Relaxed structures from a DFT study of these cases:
- dichlorobis(cyclopentadienyl)hafnium adsorbed on a full inhibitor layer of butanethiol (bound by BuSH + OH* → C4H9S* + H2O; 3.3 per nm²) on amorphous HfO2 with 6.7 OH per nm²
- the reaction [C4H9S]* + HfCp2Cl2 → Cl* + [C4H9S]Hf(C5H5)2Cl (HfCp2Cl2 = dichlorobis(cyclopentadienyl)hafnium) at a full inhibitor layer of butanethiol (bound by BuSH + OH* → C4H9S* + H2O; 3.3 per nm²) on amorphous HfO2 with 6.7 OH per nm²
- the reaction O-H* + HfCp2Cl2 → O-Hf(C5H5)2Cl* + HCl (HfCp2Cl2 = dichlorobis(cyclopentadienyl)hafnium) at a full inhibitor layer of butanethiol (bound by BuSH + OH* → C4H9S* + H2O; 3.3 per nm²) on amorphous HfO2 with 6.7 OH per nm²
- the reaction O-H* + HfCp2Cl2 → O-Hf(C5H5)Cl2* + CpH (HfCp2Cl2 = dichlorobis(cyclopentadienyl)hafnium) at a full inhibitor layer of butanethiol (bound by BuSH + OH* → C4H9S* + H2O; 3.3 per nm²) on amorphous HfO2 with 6.7 OH per nm²
- dichlorobis(cyclopentadienyl)hafnium adsorbed on a full inhibitor layer of butanethiol (bound by BuSH + OH* → C4H9S* + H2O; 3.3 per nm²), less one molecule per cell, on amorphous HfO2 with 6.7 OH per nm²
- the reaction O-H* + HfCp2Cl2 → O-Hf(C5H5)2Cl* + HCl (HfCp2Cl2 = dichlorobis(cyclopentadienyl)hafnium) at a full inhibitor layer of butanethiol (bound by BuSH + OH* → C4H9S* + H2O; 3.3 per nm²), less one molecule per cell, on amorphous HfO2 with 6.7 OH per nm²
- the reaction [C4H9S]* + HfCp2Cl2 → Cl* + [C4H9S]Hf(C5H5)2Cl (HfCp2Cl2 = dichlorobis(cyclopentadienyl)hafnium) at a full inhibitor layer of butanethiol (bound by BuSH + OH* → C4H9S* + H2O; 3.3 per nm²), less one molecule per cell, on amorphous HfO2 with 6.7 OH per nm²
- the reaction O-H* + HfCp2Cl2 → O-Hf(C5H5)Cl2* + CpH (HfCp2Cl2 = dichlorobis(cyclopentadienyl)hafnium) at a full inhibitor layer of butanethiol (bound by BuSH + OH* → C4H9S* + H2O; 3.3 per nm²), less one molecule per cell, on amorphous HfO2 with 6.7 OH per nm²

They can include metastable forms and reference structures, such as a clean host or a free molecule. Learned potentials proposed many of the starting structures, and made any amorphous part.

A slab (C12H38Hf28O60S3), relaxed in r2SCAN+rVV10 with the first 49 atoms held:
141
Lattice="11.0452 0 0 -0.3012 10.8186 0 0 0 30" pbc="T T F"
H 3.936 6.808 6
O 4.147 7.473 6.655
H 0.503 1.544 7.021
H 2.618 3.776 7.005
O 1.034 0.885 7.479
O 1.971 3.436 7.627
H 6.892 8.544 7.691
O 1.544 9.102 7.87
O 9.528 8.735 8.066
Hf 3.057 7.979 8.209
H 4.377 10.627 8.22
O 2.018 6.307 8.3
O 4.565 9.685 8.312
O 6.901 8.257 8.61
Hf -0.088 9.996 8.559
O 10.165 4.413 8.75
Hf 2.333 1.742 8.914
O 4.261 1.958 8.916
Hf 1.026 4.792 8.981
H 6.879 6.044 8.958
O 9.872 0.572 9.287
O 6.962 5.309 9.578
O 7.571 2.533 9.751
Hf 8.725 8.243 9.782
O 1.72 0.124 9.932
Hf 5.617 9.168 10.042
O 1.548 3.061 10.13
Hf 8.717 4.309 10.109
O 3.958 7.954 10.117
Hf 5.618 2.347 10.356
O 9.403 6.454 10.389
O 10.53 9.066 10.431
O 5.564 0.263 10.567
Hf 8.797 1.012 10.78
O 7.66 9.826 10.836
O 0.983 5.385 10.872
O 5.046 4.194 10.951
O 6.887 7.56 10.973
O 9.74 2.813 11.216
Hf 6.206 5.764 11.69
O 1.466 8.172 11.661
Hf 0.733 10.249 11.7
Hf -0.152 6.857 11.828
Hf 0.517 3.438 11.92
O 7.726 4.499 11.956
O 4.279 2.079 12.061
O 6.846 1.814 12.203
Hf 3.387 7.977 12.179
O 5.192 9.052 12.168
O 9.968 0.19 12.262
O 1.005 1.501 12.362
O 4.179 6.151 12.358
O 10.279 5.03 12.611
O 2.801 10.187 12.59
Hf 5.13 0.317 12.682
Hf 7.376 8.715 12.735
Hf 4.023 3.962 12.803
O 9.397 8.119 12.796
O 2.037 4.131 13.184
O 6.823 6.869 13.399
O 6.662 10.448 13.536
Hf 7.382 3.182 13.595
O 5.776 4.388 13.613
O 0.426 9.899 13.711
O 0.395 6.845 13.907
Hf 10.779 1.073 13.995
O 8.841 1.793 14.283
O -0.027 3.142 14.267
O 3.04 8.07 14.265
O 3.787 2.762 14.526
O 4.422 0.146 14.646
Hf 10.276 5.125 14.593
Hf 10.133 8.61 14.738
Hf 2.224 10.085 14.744
O 8.274 4.742 14.827
O 7.895 8.708 14.915
O 6.461 1.914 15.029
O 1.575 1.164 15.066
Hf 1.935 3.319 15.143
Hf 7.882 0.25 15.152
H 4.883 7.53 15.183
Hf 7.495 6.665 15.273
O 3.296 5.214 15.396
Hf 1.891 6.822 15.407
O 9.579 10.533 15.353
O 9.515 6.834 15.602
O 5.467 7.088 15.825
O 0.915 8.598 15.817
O 0.818 5.026 15.858
Hf 4.632 1.707 15.991
H 6.332 3.576 16.668
O 5.375 3.593 16.78
O 2.888 2.707 16.942
Hf 4.518 5.508 16.91
H 8.072 3.884 17.213
O 3.007 7.093 17.166
S 3.093 10.438 17.238
S 6.773 0.517 17.417
H 1.242 0.629 17.476
H 3.119 8.01 17.474
H 3.042 3.301 17.703
H 10.263 2.987 17.837
S 7.034 5.994 17.76
H 9.893 5.457 17.924
H 5.606 9.148 17.864
C 7.991 4.477 18.131
H 0.732 8.976 18.083
C 1.899 0.114 18.179
H 7.306 9.282 18.34
C 6.334 9.78 18.373
H 1.078 4.472 18.569
O 3.682 4.821 18.579
C 9.389 4.787 18.63
H 9.984 10.638 18.609
C 10.212 3.515 18.799
C 0.886 9.759 18.829
H 2.226 0.842 18.923
H 7.42 3.9 18.861
H 3.061 5.334 19.1
H 4.808 7.51 19.214
H 9.604 8.246 19.229
C 0.574 3.822 19.287
H 1.172 2.917 19.397
C 10.58 10.176 19.405
H 9.704 2.832 19.489
H 9.329 5.326 19.582
H 1.51 9.332 19.622
C 5.923 10.069 19.808
H 4.972 10.612 19.799
C 9.819 8.996 19.996
H 11.025 0.13 20.169
C 4.637 7.903 20.218
H 3.691 8.45 20.204
H 0.55 4.333 20.253
H 6.664 10.738 20.256
H 8.869 9.309 20.433
H 6.723 8.236 20.618
C 5.786 8.802 20.653
H 10.401 8.506 20.781
H 4.53 7.043 20.881
H 5.64 9.097 21.697

A slab (C22ClH47Hf29O60S3), relaxed in r2SCAN+rVV10 with the first 49 atoms held:
162
Lattice="11.0452 0 0 -0.3012 10.8186 0 0 0 32.5" pbc="T T F"
H 3.936 6.808 6
O 4.147 7.473 6.655
H 0.503 1.544 7.021
H 2.618 3.776 7.005
O 1.034 0.885 7.479
O 1.971 3.436 7.627
H 6.892 8.544 7.691
O 1.544 9.102 7.869
O 9.528 8.735 8.066
Hf 3.057 7.979 8.209
H 4.377 10.627 8.22
O 2.018 6.307 8.3
O 4.565 9.685 8.312
O 6.901 8.257 8.61
Hf -0.088 9.996 8.559
O 10.165 4.413 8.75
Hf 2.333 1.742 8.914
O 4.261 1.958 8.916
Hf 1.026 4.792 8.981
H 6.879 6.044 8.958
O 9.872 0.572 9.287
O 6.962 5.309 9.578
O 7.571 2.533 9.751
Hf 8.725 8.243 9.782
O 1.72 0.124 9.932
Hf 5.617 9.168 10.042
O 1.548 3.061 10.13
Hf 8.717 4.309 10.109
O 3.958 7.954 10.117
Hf 5.618 2.347 10.356
O 9.403 6.454 10.389
O 10.53 9.066 10.431
O 5.564 0.263 10.567
Hf 8.797 1.012 10.78
O 7.66 9.826 10.836
O 0.983 5.385 10.872
O 5.046 4.194 10.951
O 6.887 7.56 10.973
O 9.74 2.813 11.216
Hf 6.206 5.764 11.69
O 1.466 8.172 11.661
Hf 0.733 10.249 11.7
Hf -0.152 6.857 11.828
Hf 0.517 3.438 11.92
O 7.726 4.499 11.956
O 4.279 2.079 12.061
O 6.846 1.814 12.203
Hf 3.387 7.977 12.179
O 5.192 9.052 12.168
O 9.969 0.192 12.262
O 1.012 1.501 12.364
O 4.174 6.149 12.36
O 10.274 5.03 12.594
O 2.801 10.181 12.595
Hf 5.128 0.313 12.682
Hf 7.37 8.716 12.737
Hf 4.026 3.961 12.795
O 9.388 8.116 12.794
O 2.047 4.156 13.188
O 6.794 6.877 13.401
O 6.657 10.455 13.538
Hf 7.374 3.184 13.599
O 5.772 4.393 13.608
O 0.423 9.895 13.709
O 0.393 6.845 13.903
Hf 10.778 1.075 13.995
O -0.019 3.149 14.239
O 8.839 1.801 14.296
O 3.043 8.054 14.27
O 3.791 2.786 14.544
Hf 10.265 5.134 14.574
O 4.413 0.144 14.651
Hf 10.13 8.606 14.735
Hf 2.217 10.067 14.744
O 8.268 4.747 14.801
O 7.882 8.708 14.914
O 6.451 1.927 15.042
O 1.553 1.155 15.078
Hf 1.926 3.35 15.136
Hf 7.88 0.252 15.155
Hf 7.485 6.656 15.265
H 4.868 7.491 15.273
Hf 1.902 6.8 15.419
O 9.573 10.531 15.352
O 3.257 5.163 15.551
O 9.503 6.836 15.586
O 0.785 5.031 15.842
O 0.909 8.587 15.813
O 5.47 7.044 15.896
Hf 4.626 1.705 15.984
H 6.244 3.542 16.917
O 5.281 3.559 16.892
O 2.833 2.666 16.953
H 7.937 3.746 17.051
Hf 4.525 5.53 17.077
H 10.005 2.737 17.155
O 2.972 7.07 17.184
S 3.074 10.41 17.246
S 6.759 0.474 17.416
H 2.305 1.965 17.354
H 1.065 0.259 17.481
H 9.91 5.27 17.512
S 7.127 5.912 17.724
H 3.021 7.901 17.676
H 5.761 9.008 17.682
C 8.03 4.342 17.966
C 10.27 3.222 18.107
H 0.292 3.447 18.052
H 1.002 8.637 18.07
C 9.512 4.543 18.224
C 1.513 10.698 18.185
H 7.407 9.272 18.283
C 6.388 9.67 18.281
H 9.984 9.953 18.64
H 7.547 3.806 18.785
C 1.014 9.414 18.836
H 2.01 0.646 18.944
H 2.243 3.401 18.962
O 4.176 5.335 18.985
H 10.063 7.486 18.978
H 10.621 1.385 19.203
H 9.663 4.971 19.221
H 8.957 1.936 19.269
C 9.995 2.274 19.264
C 10.647 9.527 19.404
H 1.026 5.721 19.504
H 1.711 9.097 19.618
C 5.851 9.785 19.695
H 4.817 10.145 19.656
C 10.116 8.165 19.834
C 2.001 3.77 19.945
H 5.796 8.769 20.107
H 7.026 0.862 20.204
H 10.206 2.766 20.218
C 1.375 5.003 20.232
H 6.832 5.731 20.288
H 9.112 8.234 20.26
H 10.629 10.221 20.251
H 6.049 3.15 20.383
H 10.769 7.711 20.584
C 6.671 10.67 20.622
H 7.705 10.305 20.662
Hf 3.777 5.236 20.88
C 5.874 3.902 21.14
C 6.298 5.255 21.097
C 2.387 3.178 21.164
H 2.889 2.228 21.273
Cl 3.343 7.595 21.275
C 1.349 5.158 21.641
H 5.351 0.276 21.99
C 6.079 10.726 22.023
C 1.976 4.039 22.219
H 0.962 6.011 22.175
C 5.16 3.71 22.346
C 5.823 5.895 22.257
H 5.946 6.938 22.498
H 6.045 9.733 22.476
H 6.954 0.563 22.68
H 4.726 2.783 22.683
C 5.107 4.947 23.027
H 2.129 3.87 23.273
H 4.615 5.136 23.969

A slab (C22Cl2H48Hf29O60S3), relaxed in r2SCAN+rVV10 with the first 49 atoms held:
164
Lattice="11.0452 0 0 -0.3012 10.8186 0 0 0 32.5" pbc="T T F"
H 3.936 6.808 6
O 4.147 7.473 6.655
H 0.503 1.544 7.021
H 2.618 3.776 7.005
O 1.034 0.885 7.479
O 1.971 3.436 7.627
H 6.892 8.544 7.691
O 1.544 9.102 7.869
O 9.528 8.735 8.066
Hf 3.057 7.979 8.209
H 4.377 10.627 8.22
O 2.018 6.307 8.3
O 4.565 9.685 8.312
O 6.901 8.257 8.61
Hf -0.088 9.996 8.559
O 10.165 4.413 8.75
Hf 2.333 1.742 8.914
O 4.261 1.958 8.916
Hf 1.026 4.792 8.981
H 6.879 6.044 8.958
O 9.872 0.572 9.287
O 6.962 5.309 9.578
O 7.571 2.533 9.751
Hf 8.725 8.243 9.782
O 1.72 0.124 9.932
Hf 5.617 9.168 10.042
O 1.548 3.061 10.13
Hf 8.717 4.309 10.109
O 3.958 7.954 10.117
Hf 5.618 2.347 10.356
O 9.403 6.454 10.389
O 10.53 9.066 10.431
O 5.564 0.263 10.567
Hf 8.797 1.012 10.78
O 7.66 9.826 10.836
O 0.983 5.385 10.872
O 5.046 4.194 10.951
O 6.887 7.56 10.973
O 9.74 2.813 11.216
Hf 6.206 5.764 11.69
O 1.466 8.172 11.661
Hf 0.733 10.249 11.7
Hf -0.152 6.857 11.828
Hf 0.517 3.438 11.92
O 7.726 4.499 11.956
O 4.279 2.079 12.061
O 6.846 1.814 12.203
Hf 3.387 7.977 12.179
O 5.192 9.052 12.168
O 9.968 0.19 12.259
O 1.007 1.5 12.361
O 4.18 6.149 12.362
O 10.277 5.031 12.604
O 2.803 10.188 12.587
Hf 5.133 0.316 12.681
Hf 7.378 8.711 12.737
Hf 4.027 3.963 12.807
O 9.395 8.119 12.799
O 2.04 4.126 13.183
O 6.819 6.867 13.401
O 6.666 10.447 13.535
Hf 7.389 3.179 13.592
O 5.78 4.381 13.616
O 0.425 9.899 13.711
O 0.395 6.849 13.901
Hf 10.775 1.073 13.994
O 8.839 1.789 14.293
O -0.03 3.146 14.252
O 3.038 8.073 14.26
O 3.787 2.776 14.547
O 4.421 0.157 14.643
Hf 10.275 5.13 14.587
Hf 10.138 8.61 14.746
Hf 2.226 10.086 14.737
O 8.275 4.737 14.827
O 7.889 8.705 14.921
O 6.466 1.906 15.027
O 1.557 1.173 15.072
Hf 1.921 3.327 15.135
Hf 7.879 0.237 15.158
H 4.876 7.451 15.188
Hf 7.502 6.656 15.275
O 3.283 5.21 15.401
Hf 1.894 6.82 15.407
O 9.577 10.531 15.355
O 9.518 6.832 15.596
O 0.811 5.029 15.844
O 5.469 7.02 15.831
O 0.914 8.597 15.825
Hf 4.647 1.712 15.99
H 6.373 3.585 16.637
O 5.42 3.585 16.779
O 2.952 2.814 16.936
Hf 4.517 5.474 16.927
O 3.031 7.079 17.132
H 8.072 3.848 17.229
S 3.071 10.43 17.203
S 6.726 0.489 17.415
H 10.345 3.109 17.433
H 0.686 10.612 17.431
H 3.145 7.968 17.505
H 2.615 2.586 17.809
H 9.911 5.538 17.761
S 7.078 5.985 17.761
H 5.548 9.111 17.821
C 8.073 4.486 18.12
C 1.508 10.616 18.147
H 9.707 9.836 18.22
C 10.398 3.552 18.439
C 6.193 9.773 18.399
C 9.521 4.805 18.472
H 10.119 8.136 18.482
H 7.173 9.305 18.497
H 0.392 3.863 18.586
H 1.827 0.764 18.651
H 1.493 8.529 18.661
O 3.967 5.137 18.806
H 7.562 3.945 18.918
C 9.911 9.084 18.988
C 1.376 9.493 19.166
H 9.018 2.1 19.297
H 10.714 1.66 19.445
C 10.019 2.502 19.473
H 9.573 5.272 19.46
H 9 8.951 19.575
H 4.61 10.559 19.611
C 5.583 10.075 19.759
C 0.031 9.482 19.889
H 2.193 9.576 19.892
H 7.013 1.039 20.14
H 5.376 9.115 20.25
H -0.163 10.461 20.341
Cl 2.768 2.484 20.41
H 10.052 2.923 20.482
H 6.219 6.105 20.49
Hf 3.408 4.78 20.556
C 6.748 0.118 20.67
H 0.097 8.771 20.717
Cl 1.363 5.955 20.765
H 7.392 10.422 20.881
H 6.191 3.526 21.253
C 5.606 5.68 21.273
H 5.113 1.018 21.75
C 5.583 4.32 21.664
H 4.378 7.415 21.949
H 1.894 0.035 22.021
C 6.029 0.462 21.967
C 4.625 6.366 22.028
H 2.049 8.274 22.342
H 5.438 10.381 22.517
H 6.652 1.07 22.627
C 4.609 4.174 22.687
C 2.121 10.385 22.839
C 4.019 5.434 22.913
C 2.362 9.07 23.007
H 4.345 3.25 23.177
H 3.213 5.648 23.599
H 3.747 1.058 23.662
C 3.006 0.319 23.991
C 3.114 8.876 24.245
H 2.241 0.887 24.536
H 3.447 7.918 24.624
C 3.323 10.069 24.833
H 3.846 10.253 25.761

A slab (C17Cl2H42Hf29O60S3), relaxed in r2SCAN+rVV10 with the first 49 atoms held:
153
Lattice="11.0452 0 0 -0.3012 10.8186 0 0 0 32.5" pbc="T T F"
H 3.936 6.808 6
O 4.147 7.473 6.655
H 0.503 1.544 7.021
H 2.618 3.776 7.005
O 1.034 0.885 7.479
O 1.971 3.436 7.627
H 6.892 8.544 7.691
O 1.544 9.102 7.869
O 9.528 8.735 8.066
Hf 3.057 7.979 8.209
H 4.377 10.627 8.22
O 2.018 6.307 8.3
O 4.565 9.685 8.312
O 6.901 8.257 8.61
Hf -0.088 9.996 8.559
O 10.165 4.413 8.75
Hf 2.333 1.742 8.914
O 4.261 1.958 8.916
Hf 1.026 4.792 8.981
H 6.879 6.044 8.958
O 9.872 0.572 9.287
O 6.962 5.309 9.578
O 7.571 2.533 9.751
Hf 8.725 8.243 9.782
O 1.72 0.124 9.932
Hf 5.617 9.168 10.042
O 1.548 3.061 10.13
Hf 8.717 4.309 10.109
O 3.958 7.954 10.117
Hf 5.618 2.347 10.356
O 9.403 6.454 10.389
O 10.53 9.066 10.431
O 5.564 0.263 10.567
Hf 8.797 1.012 10.78
O 7.66 9.826 10.836
O 0.983 5.385 10.872
O 5.046 4.194 10.951
O 6.887 7.56 10.973
O 9.74 2.813 11.216
Hf 6.206 5.764 11.69
O 1.466 8.172 11.661
Hf 0.733 10.249 11.7
Hf -0.152 6.857 11.828
Hf 0.517 3.438 11.92
O 7.726 4.499 11.956
O 4.279 2.079 12.061
O 6.846 1.814 12.203
Hf 3.387 7.977 12.179
O 5.192 9.052 12.168
O 9.969 0.19 12.259
O 1.007 1.5 12.361
O 4.179 6.149 12.36
O 10.276 5.031 12.604
O 2.803 10.187 12.588
Hf 5.135 0.316 12.681
Hf 7.379 8.71 12.737
Hf 4.027 3.962 12.805
O 9.395 8.119 12.799
O 2.04 4.127 13.184
O 6.819 6.867 13.402
O 6.667 10.447 13.534
Hf 7.388 3.18 13.592
O 5.779 4.382 13.614
O 0.426 9.898 13.711
O 0.395 6.847 13.901
Hf 10.777 1.073 13.995
O 8.84 1.789 14.291
O -0.03 3.146 14.251
O 3.037 8.071 14.26
O 3.787 2.776 14.546
O 4.422 0.158 14.643
Hf 10.275 5.13 14.586
Hf 10.138 8.609 14.747
Hf 2.228 10.084 14.736
O 8.274 4.737 14.827
O 7.889 8.704 14.922
O 6.465 1.908 15.025
O 1.558 1.172 15.072
Hf 1.921 3.327 15.136
Hf 7.88 0.24 15.155
H 4.875 7.448 15.192
Hf 7.501 6.656 15.276
O 3.283 5.208 15.407
Hf 1.894 6.819 15.409
O 9.577 10.531 15.354
O 9.518 6.832 15.596
O 0.811 5.028 15.844
O 5.469 7.018 15.834
O 0.913 8.595 15.825
Hf 4.645 1.713 15.989
H 6.371 3.582 16.638
O 5.419 3.584 16.782
O 2.952 2.809 16.934
Hf 4.515 5.473 16.934
O 3.031 7.08 17.134
H 8.08 3.853 17.228
S 3.073 10.423 17.205
S 6.727 0.498 17.409
H 10.372 3.121 17.442
H 0.685 10.55 17.415
H 3.151 7.974 17.495
H 2.623 2.579 17.811
H 9.917 5.544 17.763
S 7.079 5.986 17.764
H 5.573 9.113 17.834
C 8.08 4.489 18.12
C 1.5 10.596 18.136
H 9.713 9.826 18.232
C 6.225 9.782 18.397
C 10.407 3.562 18.45
C 9.525 4.812 18.475
H 10.158 8.129 18.46
H 7.212 9.323 18.472
H 1.789 0.757 18.613
H 0.398 3.877 18.613
H 1.534 8.522 18.701
O 3.961 5.128 18.812
H 7.569 3.945 18.917
C 9.93 9.062 18.984
C 1.389 9.495 19.182
H 9.028 2.087 19.269
H 10.727 1.678 19.473
C 10.016 2.506 19.476
H 9.572 5.282 19.463
H 9.02 8.899 19.565
H 4.635 10.478 19.656
C 5.645 10.071 19.773
C 0.039 9.466 19.897
H 2.197 9.615 19.911
H 6.885 1.148 20.106
H 5.536 9.105 20.286
Cl 2.823 2.404 20.355
H -0.164 10.44 20.356
H 10.009 2.931 20.483
H 6.259 5.978 20.49
C 6.779 0.194 20.633
Hf 3.43 4.704 20.557
H 0.111 8.746 20.717
H 7.493 10.613 20.744
Cl 1.387 5.865 20.838
H 6.193 3.393 21.231
C 5.645 5.555 21.273
C 5.602 4.194 21.653
H 5.149 0.857 21.893
C 6.149 0.428 21.999
C 4.679 6.249 22.041
H 4.443 7.301 21.968
H 6.748 1.111 22.607
H 5.75 10.311 22.555
C 4.633 4.053 22.683
C 4.066 5.32 22.923
H 4.358 3.128 23.166
H 3.272 5.544 23.62

A slab (C12H38Hf28O60S3), relaxed in r2SCAN+rVV10 with the first 49 atoms held:
141
Lattice="11.0452 0 0 -0.3012 10.8186 0 0 0 30" pbc="T T F"
H 3.936 6.808 6
O 4.147 7.473 6.655
H 0.503 1.544 7.021
H 2.618 3.776 7.005
O 1.034 0.885 7.479
O 1.971 3.436 7.627
H 6.892 8.544 7.691
O 1.544 9.102 7.87
O 9.528 8.735 8.066
Hf 3.057 7.979 8.209
H 4.377 10.627 8.22
O 2.018 6.307 8.3
O 4.565 9.685 8.312
O 6.901 8.257 8.61
Hf -0.088 9.996 8.559
O 10.165 4.413 8.75
Hf 2.333 1.742 8.914
O 4.261 1.958 8.916
Hf 1.026 4.792 8.981
H 6.879 6.044 8.958
O 9.872 0.572 9.287
O 6.962 5.309 9.578
O 7.571 2.533 9.751
Hf 8.725 8.243 9.782
O 1.72 0.124 9.932
Hf 5.617 9.168 10.042
O 1.548 3.061 10.13
Hf 8.717 4.309 10.109
O 3.958 7.954 10.117
Hf 5.618 2.347 10.356
O 9.403 6.454 10.389
O 10.53 9.066 10.431
O 5.564 0.263 10.567
Hf 8.797 1.012 10.78
O 7.66 9.826 10.836
O 0.983 5.385 10.872
O 5.046 4.194 10.951
O 6.887 7.56 10.973
O 9.74 2.813 11.216
Hf 6.206 5.764 11.69
O 1.466 8.172 11.661
Hf 0.733 10.249 11.7
Hf -0.152 6.857 11.828
Hf 0.517 3.438 11.92
O 7.726 4.499 11.956
O 4.279 2.079 12.061
O 6.846 1.814 12.203
Hf 3.387 7.977 12.179
O 5.192 9.052 12.168
O 9.966 0.19 12.262
O 1.004 1.501 12.361
O 4.178 6.15 12.358
O 10.279 5.03 12.611
O 2.8 10.187 12.589
Hf 5.134 0.318 12.681
Hf 7.376 8.715 12.735
Hf 4.023 3.963 12.804
O 9.396 8.117 12.796
O 2.037 4.127 13.184
O 6.822 6.869 13.4
O 6.663 10.448 13.537
Hf 7.381 3.182 13.598
O 5.776 4.388 13.616
O 0.424 9.899 13.709
O 0.398 6.845 13.903
Hf 10.777 1.073 13.994
O 8.84 1.794 14.285
O -0.028 3.142 14.271
O 3.045 8.071 14.262
O 3.789 2.763 14.531
O 4.423 0.149 14.642
Hf 10.28 5.126 14.592
Hf 10.133 8.61 14.737
Hf 2.226 10.086 14.736
O 8.277 4.741 14.827
O 7.896 8.707 14.916
O 6.46 1.918 15.04
O 1.574 1.161 15.064
Hf 1.932 3.315 15.145
Hf 7.883 0.249 15.154
H 4.89 7.529 15.188
Hf 7.496 6.662 15.274
O 3.304 5.211 15.392
Hf 1.897 6.823 15.403
O 9.579 10.533 15.354
O 9.517 6.835 15.601
O 0.829 5.034 15.849
O 5.472 7.08 15.828
O 0.915 8.595 15.813
Hf 4.624 1.704 15.994
H 6.319 3.559 16.703
O 5.363 3.579 16.817
O 2.871 2.687 16.944
Hf 4.514 5.503 16.909
H 8.06 3.86 17.22
O 3.028 7.108 17.159
S 3.108 10.416 17.219
S 6.781 0.512 17.417
H 3.172 8.038 17.415
H 1.188 0.443 17.505
H 10.361 3.124 17.504
H 3.023 3.302 17.692
H 9.874 5.555 17.755
S 7.044 5.985 17.764
C 8.046 4.49 18.118
H 0.967 8.767 18.073
H 5.558 9.225 18.097
H 7.328 9.207 18.142
C 1.599 10.801 18.193
C 6.441 9.786 18.408
C 10.382 3.597 18.497
O 3.581 4.822 18.537
C 9.484 4.834 18.479
H 0.371 3.922 18.648
H 10.045 10.268 18.621
C 1.014 9.55 18.832
H 2.182 0.733 18.935
H 7.539 3.941 18.912
H 9.88 7.805 18.87
H 2.913 5.354 18.975
H 9.036 2.103 19.331
C 10.651 9.761 19.382
H 9.507 5.328 19.456
H 10.74 1.774 19.606
C 9.998 2.57 19.552
H 1.678 9.189 19.627
H 5.364 0.924 19.839
C 9.992 8.439 19.754
C 6.411 10.07 19.901
H 4.278 10.199 20.095
H 9 8.584 20.186
H 7.3 10.649 20.179
H 10.675 10.427 20.251
H 6.491 9.105 20.419
C 5.156 10.792 20.374
H 9.93 3.034 20.54
H 10.595 7.888 20.481
C 5.467 0.224 21.875
H 4.564 0.743 22.2
H 6.325 0.837 22.163
H 5.231 10.104 22.431
